Relaxed structures: amorphous Si61Y39 oxynitride with 14% N

A learned potential made each cell by melting and quenching, and DFT then relaxed it at 0 K.

A cell of the glass, with its volume free (N9O55Si23Y15), relaxed in r2SCAN+rVV10:
102
Lattice="10.9923 0 0 0 10.9923 0 0 0 10.9923" pbc="T T T"
O 9.771 2.913 0.032
O 10.451 5.551 0.175
Y 0.168 0.99 0.359
O 6.135 2.027 0.465
Si 8.663 9.788 0.529
Si 2.558 9.272 0.613
N 10.339 9.756 0.631
O 1.168 3.385 0.784
O 8.382 0.467 0.92
Si 5.12 0.82 0.882
O 2.149 10.803 0.901
O 5.266 5.118 1
O 4.069 8.811 1.068
O 7.911 8.673 1.504
Si 7.302 7.11 1.578
N 3.863 1.508 1.727
Si 9.878 5.957 1.682
Y 3.796 6.564 1.691
O 1.626 8.381 1.693
Si 10.985 8.878 1.896
O 6.104 10.968 2.046
N 8.254 5.843 2.095
O 10.404 7.4 2.123
Y 5.104 3.331 2.173
Si 7.533 0.875 2.286
O 5.863 7.375 2.279
Si 2.587 0.644 2.477
O 0.95 1.153 2.463
O 10.575 4.811 2.579
O 3.31 4.642 2.805
N 7.269 2.415 2.999
Y 1.244 3.475 3.028
O 3.102 10.266 3.286
O 8.462 0.103 3.425
Y 5.11 9.137 3.393
O 0.051 9.578 3.373
Y 8.86 4.088 3.688
O 3.602 7.397 3.774
O 2.584 1.7 3.986
O 10.443 2.695 4.176
Y 1.815 8.586 4.21
N 5.039 2.901 4.48
O 1.307 5.609 4.457
Si 6.599 2.327 4.614
O 6.861 9.327 4.615
Y 10.77 0.621 4.672
Y 3.634 5.331 4.835
Si 7.739 10.619 4.845
O 5.763 5.565 5.008
Si 3.628 2.292 5.067
O 6.653 0.825 5.229
O 7.728 3.271 5.453
O 1.621 10.355 5.583
O 2.745 3.453 5.795
Si 0.512 6.063 5.751
O 9.853 6.088 5.76
O 4.167 9.55 5.81
O 8.965 10.731 5.885
O 3.754 1.127 6.25
O 1.099 7.519 6.197
Si 3.005 10.667 6.301
Si 6.029 6.042 6.496
O 5.883 7.645 6.535
O 0.264 1.487 6.902
Si 7.637 3.811 7.038
O 0.869 4.937 6.968
N 7.587 5.553 7.048
Si 8.977 6.606 7.134
Si 4.853 8.715 7.068
O 6.087 3.242 7.238
O 8.579 8.112 7.319
N 4.563 5.434 7.501
Y 1.793 2.86 7.737
O 3.575 7.879 7.688
O 2.91 10.465 7.889
O 8.73 3.294 8.034
O 10.797 10.102 8.039
Y 8.367 10.181 8.063
Y 1.423 8.756 8.182
O 5.583 9.565 8.214
Si 10.915 0.712 8.312
Si 5.133 3.983 8.349
O 10.208 6.389 8.335
Si 0.567 5.534 8.469
Y 4.867 0.793 8.56
O 6.92 0.884 8.582
O 3.896 2.921 8.603
Si 3.682 6.49 8.588
O 1.988 6.313 8.801
O 9.556 0.868 9.198
O 1.105 1.296 9.296
O 0.553 4.168 9.34
N 6.201 4.322 9.591
Y 7.894 2.36 9.859
N 4.504 6.683 10.026
O 2.226 8.795 10.133
O 7.835 9.547 10.147
Y 5.681 8.788 10.381
Si 5.785 5.618 10.532
O 4.878 10.869 10.575
Si 10.953 4.005 10.927
O 6.906 6.827 10.934

A cell of the glass, with its volume free (N9O55Si23Y15), relaxed in r2SCAN+rVV10:
102
Lattice="11.0712 0 0 0 11.0712 0 0 0 11.0712" pbc="T T T"
Si 0.86 1.127 0.118
Y 2.193 9.536 0.244
O 4.674 9.612 0.289
O 8.296 1.265 0.562
Y 9.732 2.987 0.718
Y 1.774 4.548 0.757
O 1.027 2.56 0.887
O 10.648 5.078 0.873
O 6.706 8.148 1.086
N 6.238 4.59 1.26
O 0.698 11.064 1.268
Si 4.634 4.801 1.499
O 10.015 7.699 1.56
Si 5.684 9.271 1.641
O 6.365 10.756 1.644
Si 7.876 0.244 1.709
O 8.829 9.945 1.655
Si 10.818 6.287 1.956
O 3.574 3.744 2.134
O 1.371 6.419 2.057
O 4.386 6.2 2.281
O 2.252 9.18 2.292
Si 9.321 8.75 2.7
Y 6.632 6.576 2.788
O 10.009 3.285 2.992
O 7.988 1.044 3.105
N 5.103 8.717 3.109
O 10.23 5.862 3.417
Y 2.99 7.54 3.355
O 7.789 4.909 3.509
O 8.201 8.006 3.524
Y 1.094 10.698 3.469
O 2.985 0.949 3.66
O 10.437 9.313 3.684
Si 9.262 4.583 3.859
N 5.671 0.157 4.319
Y 3.398 3.164 4.269
Si 7.139 0.955 4.492
Si 10.809 2.781 4.459
N 1.221 3.608 4.531
Si 5.411 9.539 4.557
O 2.78 5.64 4.714
Si 4.033 0.412 4.792
N 10.766 1.153 4.786
O 5.932 6.558 4.91
O 6.822 2.435 5.051
O 1.448 9.021 5.147
N 9.682 3.804 5.329
Si 1.374 5.062 5.358
N 3.897 9.874 5.379
O 8.158 0.22 5.506
O 6.547 8.992 5.574
Y 10.357 8.34 5.715
O 0.333 6.193 5.84
O 3.865 1.564 5.907
O 4.961 3.929 5.948
Si 9.643 0.693 6.01
Si 6.82 7.437 5.974
Si 2.587 9.209 6.33
Si 6.245 3.062 6.44
Y 4.245 5.96 6.402
O 8.389 7.185 6.383
O 10.264 10.42 6.711
O 3.089 7.761 6.834
Si 9.16 3.496 6.917
O 7.523 3.984 7.039
O 1.938 4.66 6.96
N 9.453 1.851 7.343
N 5.937 7.02 7.37
O 2.247 10.411 7.43
O 6.01 1.982 7.648
O 0.362 8.179 7.657
Y 3.937 0.812 7.975
O 9.744 4.643 7.955
Y 0.358 5.981 8.104
O 2.393 2.33 8.271
Y 0.305 0.437 8.354
Si 2.415 3.904 8.354
Y 7.977 6.071 8.43
O 3.892 4.672 8.468
Si 5.57 7.959 8.692
O 5.027 9.532 8.782
Si 11.007 8.453 9.2
O 9.84 7.269 9.316
Y 7.498 1.49 9.418
O 7.021 7.915 9.373
O 1.508 4.588 9.512
O 6.138 5.008 9.613
O 4.449 7.084 9.559
O 10.384 9.871 9.6
Si 4.597 5.485 9.694
O 5.198 0.826 9.861
O 1.187 8.018 10.139
Si 5.584 10.362 10.139
O 7.205 10.376 10.14
O 1.932 0.406 10.164
O 10.65 1.539 10.235
O 8 3.473 10.384
Y 8.457 8.427 10.817
O 8.128 6.026 10.871
Si 7.147 4.763 10.97
O 3.863 5.004 11.052

A cell of the glass, with its volume free (N9O55Si23Y15), relaxed in r2SCAN+rVV10:
102
Lattice="10.8702 0 0 0 10.8702 0 0 0 10.8702" pbc="T T T"
Si 8.522 8.6 0.13
Y 9.431 1.294 0.313
O 7.164 1.814 0.256
Y 2.525 2.1 0.412
O 4.995 5.721 0.394
O 8.242 4.945 0.467
O 5.664 10.611 0.54
O 4.742 2.432 0.557
Si 3.4 5.815 0.568
O 7.075 7.954 0.581
O 8.488 10.159 0.595
O 2.818 10.484 0.622
O 9.677 7.635 0.684
O 0.361 2.217 0.88
Si 5.787 1.297 0.987
Y 4.858 8.492 0.98
O 2.971 7.235 1.262
O 2.818 4.428 1.387
Y 0.635 7.44 1.92
O 0.786 9.577 2.135
Si 2.123 10.417 2.092
Y 7.842 6.555 2.247
O 9.061 1.182 2.5
O 2.089 1.083 2.551
O 5.831 1.275 2.663
O 10.052 5.851 2.733
O 3.434 9.725 2.837
Y 7.777 10.371 2.799
O 5.727 7.852 2.949
Y 0.106 2.045 3.046
Si 2.774 4.222 3.06
O 8.705 8.518 3.152
O 4.041 3.216 3.383
O 6.588 4.961 3.437
O 2.489 5.801 3.395
O 1.546 3.526 3.819
Si 4.908 1.932 3.881
O 9.552 3.596 4.157
Si 9.698 5.208 4.18
O 0.957 7.658 4.213
Si 3.413 10.05 4.448
Si 5.436 8.065 4.532
O 4.136 0.648 4.616
Si 1.652 6.293 4.749
N 8.42 6.152 4.801
O 6.322 9.448 4.807
O 8.151 0.251 4.916
Si 6.844 5.508 4.929
O 1.921 10.266 4.937
Y 9.707 8.098 5.001
O 3.977 8.64 4.991
O 5.835 2.311 5.126
O 0.179 5.477 5.136
O 0.316 1.507 5.255
Y 8.063 2.432 5.278
N 5.616 6.66 5.537
Si 0.761 0.072 5.812
Si 7.295 10.179 5.926
N 2.574 5.732 5.982
O 10.449 9.886 5.985
Y 0.962 3.564 6.126
O 6.986 4.38 6.167
Si 4.116 6.121 6.51
O 8.069 8.937 6.588
O 2.628 2.315 6.942
O 9.302 3.001 6.933
O 6.697 0.3 7.041
Y 4.719 1.47 7.01
O 4.648 4.709 7.141
O 9.842 7.272 7.122
O 4.201 10.222 7.275
O 1.224 0.149 7.381
Si 6.129 4.198 7.609
N 3.87 7.347 7.701
Y 7.556 7.312 8.041
Si 1.846 1.525 8.147
O 0.661 5.049 8.126
O 0.426 2.361 8.218
Si 10.689 6.468 8.184
Si 4.429 8.926 8.174
Y 10.296 9.704 8.239
Si 9.642 2.292 8.333
N 6.046 2.73 8.418
O 1.01 7.559 8.544
O 6.718 5.34 8.644
O 5.976 8.865 8.72
N 9.136 0.773 8.833
Si 2.643 7.345 8.924
Y 7.039 0.09 9.243
O 9.414 6.042 9.171
N 2.778 0.859 9.338
O 8.572 8.771 9.361
N 3.279 8.844 9.54
O 9.263 3.33 9.617
O 2.234 3.386 9.585
Si 1.433 4.73 9.608
N 2.556 5.964 9.927
O 0.725 9.959 9.939
Si 2.312 10.223 9.939
Si 9.469 4.824 10.308
Y 6.278 3.958 10.462
O 0.193 4.922 10.71

A cell of the glass, with its volume free (N9O55Si23Y15), relaxed in r2SCAN+rVV10:
102
Lattice="10.9075 0 0 0 10.9075 0 0 0 10.9075" pbc="T T T"
Si 8.672 2.888 0.142
Si 0.937 6.655 0.097
O 10.389 10.728 0.095
O 5.582 9.033 0.189
O 1.614 2.373 0.254
O 6.204 6.658 0.83
O 7.473 3.651 0.931
N 1.07 5.135 0.869
Y 3.902 1.809 0.982
O 0.245 7.779 1.141
O 2.7 10.656 1.119
O 8.037 8.482 1.172
O 9.725 2.255 1.273
Si 6.465 8.209 1.347
Si 9.923 0.615 1.426
O 5.768 0.754 1.45
O 8.356 0.218 1.913
O 5.012 3.496 1.938
Si 6.54 3.61 2.329
Si 0.281 4.949 2.357
Si 6.919 0.89 2.507
O 9.579 5.002 2.576
O 5.758 8.519 2.739
O 10.738 0.285 2.789
Si 0.328 7.776 2.764
O 3.165 1.695 3.012
O 0.81 3.635 3.092
O 0.827 6.261 3.234
N 7.294 2.381 3.258
Y 2.467 10.632 3.3
O 6.603 5.001 3.422
O 9.779 7.983 3.356
O 1.468 8.636 3.454
O 3.924 5.594 3.681
Y 9.711 2.914 3.78
Y 8.979 9.983 3.833
O 6.677 10.81 3.864
Y 2.87 3.473 4.004
Y 8.32 6.417 4.04
Si 5.893 9.29 4.287
O 4.213 9.541 4.347
Si 5.225 4.988 4.433
O 7.401 8.441 4.499
O 5.015 3.414 4.847
Y 2.161 7.043 4.961
O 9.118 1.284 5.132
N 9.336 4.628 5.438
O 2.382 0.304 5.549
O 1.195 2.656 5.519
Y 6.381 1.771 5.642
O 9.703 9.552 5.761
O 3.043 5.043 5.885
O 5.517 5.832 5.856
O 5.968 9.564 6.006
O 8.862 7.061 6.179
Si 1.467 1.301 6.399
Si 9.975 5.926 6.434
O 1.35 8.856 6.405
N 0.683 6.138 6.602
O 3.574 7.511 6.586
Y 3.855 9.833 6.633
Si 9.46 1.161 6.744
O 7.233 3.37 6.805
Si 8.728 3.847 6.835
Si 4.121 5.963 6.779
Y 7.889 8.966 6.913
Si 10.899 9.619 6.864
O 4.736 0.994 7.048
N 0.099 0.43 7.063
O 9.775 2.69 7.321
Y 1.681 4.105 7.292
N 8.054 0.544 7.394
O 2.07 1.903 7.789
O 9.269 5.132 7.906
O 10.22 8.919 8.181
N 3.621 5.611 8.334
Y 1.583 7.519 8.278
O 4.49 3.105 8.524
Si 4.653 1.493 8.593
O 4.786 9.458 8.712
Si 7.569 0.591 9.022
O 1.939 9.677 8.962
O 6.306 7.426 9.142
O 6.091 1.191 9.278
O 1.098 4.227 9.297
Si 4.333 4.493 9.343
N 7.584 9.779 9.334
Si 6.1 9.023 9.517
Y 1.313 0.779 9.568
Si 9.568 5.449 9.553
O 3.611 0.886 9.705
N 10.72 6.656 9.741
O 5.849 4.886 9.813
O 8.402 1.621 10.054
O 8.228 6.199 10.102
O 9.514 3.987 10.226
Si 6.609 6.224 10.227
Y 9.448 8.734 10.377
O 2.3 7.343 10.487
Y 3.362 9.348 10.562
Si 1.74 3.916 10.724
O 3.395 4.132 10.651

A cell of the glass, with its volume free (N8O53Si22Y14), relaxed in r2SCAN+rVV10:
97
Lattice="10.8681 0 0 0 10.8681 0 0 0 10.8681" pbc="T T T"
O 0.996 2.496 0.164
O 10.517 9.038 0.249
O 8.104 10.794 0.175
Y 10.17 0.386 0.38
Si 2.336 1.598 0.386
O 9.98 4.28 0.352
O 8.494 7.17 0.428
O 2.306 5.196 0.62
Y 5.754 7.145 0.839
O 1.598 0.241 1.024
Si 9.652 8.089 1.211
O 3.283 2.442 1.343
Y 8.275 4.618 1.52
Y 2.149 7.271 1.711
O 10.704 6.993 1.841
O 6.047 9.023 1.808
Y 5.435 2.814 1.878
O 3.493 9.434 1.898
O 6.083 5.149 2.012
O 5.428 0.563 2.347
O 7.908 2.568 2.319
Si 2.136 10.272 2.329
Y 7.583 10.613 2.262
O 9.02 8.887 2.435
Y 1.844 3.794 2.54
O 4.079 6.678 2.482
O 9.589 0.621 2.639
Si 4.934 9.881 2.611
O 1.136 9.172 2.882
O 10.64 2.973 3.058
O 2.71 0.547 3.258
Si 9.222 2.135 3.296
O 9.255 5.39 3.273
Si 5.014 5.571 3.314
Si 10.505 6.346 3.371
N 4.14 4.083 3.51
O 1.227 5.799 3.489
O 5.122 9.497 4.172
Y 10.084 9.699 4.371
N 5.819 6.162 4.569
O 10.496 7.459 4.557
O 7.771 9.857 4.58
Si 2.055 0.971 4.701
N 2.208 2.654 4.717
O 0.501 0.592 4.764
N 8.778 2.147 4.907
Si 3.727 3.359 5.008
Si 6.342 9.56 5.321
O 4.828 2.13 5.363
Y 10.843 2.911 5.5
N 3.005 10.861 5.744
Y 1.407 6.902 5.792
Si 6.228 6.549 6.079
Si 4.486 0.758 6.234
O 0.977 4.793 6.32
O 6.313 8.228 6.289
O 3.691 4.259 6.364
O 0.779 9.159 6.428
N 5.955 10.831 6.37
Y 7.386 1.782 6.521
O 7.758 6 6.47
O 3.113 8.154 6.553
Si 2.336 9.592 6.654
O 0.266 1.875 7.318
O 9.591 4.439 7.373
N 5.32 6.085 7.444
O 8.759 0.57 7.745
O 4.001 1.28 7.697
Si 0.199 5.084 7.706
Si 8.131 5.091 7.722
Si 4.257 4.86 7.766
O 0.269 6.695 7.761
O 7.24 3.742 8.004
Si 10.178 1.121 8.312
O 2.535 9.956 8.283
Y 4.634 7.924 8.463
O 2.962 5.537 8.611
Si 3.688 0.183 8.822
O 4.797 3.723 8.808
O 6.459 1.558 8.888
O 8.962 8.51 8.906
Y 0.276 8.622 8.934
O 0.657 4.311 9.065
O 8.27 5.882 9.126
Y 7.164 10.313 9.137
Si 6.247 3.097 9.246
O 4.895 10.091 9.225
O 0.009 10.819 9.186
O 9.82 2.203 9.586
Si 8.024 7.422 9.637
N 6.488 8.003 9.719
O 3.107 1.074 10.003
Si 2.631 6.059 10.133
Si 10.767 3.418 10.175
O 1.551 7.286 10.213
O 3.99 6.95 10.476
O 6.522 3.477 10.801

A cell of the glass, with its volume free (N9O52Si23Y13), relaxed in r2SCAN+rVV10:
97
Lattice="10.81 0 0 0 10.81 0 0 0 10.81" pbc="T T T"
O 2.205 6.655 0.211
O 8.746 1.697 0.323
Si 8.293 5.73 0.293
Si 10.307 9.8 0.358
O 3.833 3.137 0.489
Y 4.67 5.229 0.738
O 0.661 8.815 0.767
Y 2.674 9.489 0.785
N 6.994 5.003 1.082
O 9.337 6.649 1.153
O 6.893 8.776 1.22
O 4.711 10.316 1.359
O 6.565 2.402 1.532
N 2.25 0.95 1.596
Si 2.154 6.548 1.904
O 9.873 10.433 1.856
Y 4.539 1.665 2.037
Si 5.912 9.629 2.194
Si 6.838 3.876 2.319
O 2.886 5.139 2.265
N 3.041 7.885 2.351
Y 8.416 1.305 2.521
O 0.685 6.365 2.535
Si 9.992 6.897 2.587
O 5.325 4.214 2.837
Si 1.422 1.014 3.034
O 6.72 10.773 2.961
O 10.707 1.821 3.068
N 8.193 3.475 3.227
O 9.905 8.325 3.306
O 5.465 8.616 3.405
Si 10.23 9.893 3.421
O 9.095 6.059 3.638
Si 3.926 8.01 3.775
N 1.011 10.361 3.938
O 1.943 2.301 4.113
Si 9.086 4.53 4.1
O 4.77 2.014 4.199
Y 3.616 4.335 4.215
O 10.687 4.174 4.336
O 9.021 10.544 4.253
Si 0.343 2.617 4.497
N 4.191 6.543 4.575
O 3.342 9.247 4.694
Y 7.288 9.33 5.014
O 6.906 6.771 5.272
Si 1.848 9.514 5.283
Si 5.603 1.49 5.485
O 8.452 4.667 5.637
O 7.109 2.023 5.72
O 1.148 8.129 5.681
O 5.838 10.706 5.736
O 10.545 1.997 5.797
Si 5.279 6.653 5.83
O 2.435 4.7 6.163
Si 8.116 6.167 6.202
O 9.421 7.042 6.429
O 4.61 1.968 6.742
Y 0.731 6.275 6.675
O 5.235 7.975 6.722
O 2.012 10.408 6.695
Y 8.802 2.678 6.856
N 5.027 5.25 6.882
O 7.989 9.398 7.058
Si 3.394 4.932 7.47
O 10.323 4.462 7.659
O 7.423 6.108 7.696
O 4.399 10.181 7.932
O 7.108 3.574 7.977
Y 6.543 10.732 7.961
Si 6.277 4.938 8.05
Si 2.833 10.479 8.1
Si 4.223 2.131 8.291
N 2.704 6.226 8.348
O 3.491 3.59 8.439
Y 8.857 8.031 8.518
O 8.579 1.231 8.63
Y 4.3 8.038 8.616
O 2.842 1.227 8.746
O 0.227 6.978 8.896
O 5.471 1.717 9.224
Si 10.342 4.242 9.253
O 6.411 8.992 9.321
O 2.49 9.392 9.277
O 10.665 2.596 9.453
O 5.657 4.942 9.527
Si 1.518 6.247 9.582
Si 9.653 1.347 9.854
O 1.002 4.685 9.944
N 8.976 4.592 10.105
Y 7.104 3.054 10.19
O 7.622 6.976 10.213
O 9.13 9.327 10.213
O 0.056 0.329 10.304
Y 1.977 2.428 10.591
Si 6.483 8.069 10.64
O 4.989 7.418 10.731
